Relaxed crystal structures

Sr5(PO4)3Cl (P63/m), relaxed in r2SCAN+rVV10:
{"group": "P6_3/m", "cell": {"a": 9.834, "c": 7.171}, "sites": [["Sr", "4f", "1/3", "2/3", 0.0011], ["Sr", "6h", 0.0102, 0.2574, 0.25], ["P", "6h", 0.4072, 0.3719, 0.25], ["O", "6h", 0.1446, 0.6636, 0.25], ["O", "6h", 0.532, 0.1207, 0.25], ["O", "12i", 0.0902, 0.356, 0.5759], ["Cl", "2b", 0, 0, 0]]}

LiSrPO4 (P63), relaxed in r2SCAN+rVV10:
{"group": "P6_3", "cell": {"a": 4.982, "c": 8.325}, "sites": [["Sr", "2a", 0, 0, 0.977], ["P", "2b", "1/3", "2/3", 0.2715], ["Li", "2b", "1/3", "2/3", 0.6748], ["O", "2b", "1/3", "2/3", 0.4563], ["O", "6c", 0.3028, 0.3584, 0.2155]]}

Sr(ClO3)2 (Fdd2), relaxed in r2SCAN+rVV10:
{"group": "Fdd2", "cell": {"a": 12.556, "b": 11.439, "c": 7.382}, "sites": [["Sr", "8a", 0, 0, 0], ["Cl", "16b", 0.2693, 0.9465, 0.1891], ["O", "16b", 0.1921, 0.0403, 0.1304], ["O", "16b", 0.2916, 0.8753, 0.0271], ["O", "16b", 0.3685, 1.0133, 0.2311]]}

Sr(ClO4)2 (P4/nnc), relaxed in r2SCAN+rVV10:
{"group": "P4/nnc", "origin": 1, "cell": {"a": 6.294, "c": 8.985}, "sites": [["Sr", "2a", 0, 0, 0], ["Cl", "4d", 0.5, 0, 0.25], ["O", "16k", 0.3304, 0.0792, 0.1574]]}

SrP2O6 (P21/c), relaxed in r2SCAN+rVV10:
{"group": "P2_1/c", "cell": {"a": 5.039, "b": 4.116, "c": 12.417, "beta": 102.3}, "sites": [["Sr", "2a", 0, 0, 0], ["P", "4e", 0.5047, 0.3466, 0.1695], ["O", "4e", 0.2743, 0.5009, 0.0899], ["O", "4e", 0.7174, 0.171, 0.1276], ["O", "4e", 0.6465, 0.5949, 0.2627]]}

SrBPO5 (P3121), relaxed in r2SCAN+rVV10:
{"group": "P3_121", "cell": {"a": 6.832, "c": 6.799}, "sites": [["Sr", "3a", 0.3936, 0, "1/3"], ["B", "3a", 0.9008, 0, "1/3"], ["P", "3b", 0.4061, 0, "5/6"], ["O", "3b", 0.9547, 0, "5/6"], ["O", "6c", 0.1376, 0.5882, 0.3134], ["O", "6c", 0.1513, 0.3388, 0.0392]]}

SrB2O4 (R-3), relaxed in r2SCAN+rVV10:
{"group": "R-3", "cell": {"a": 12.609, "c": 12.258}, "sites": [["Sr", "18f", 0.5982, 0.0082, 0.1365], ["B", "18f", 0.8794, -0.0135, 0.1241], ["O", "18f", 0.767, -0.0332, 0.1259], ["O", "18f", 0.1159, 0.014, 0.126], ["B", "18f", 0.8985, 0.0188, 0.6189], ["O", "18f", 0.8062, 0.04, 0.6185], ["O", "18f", 0.0991, -0.0187, 0.6168]]}
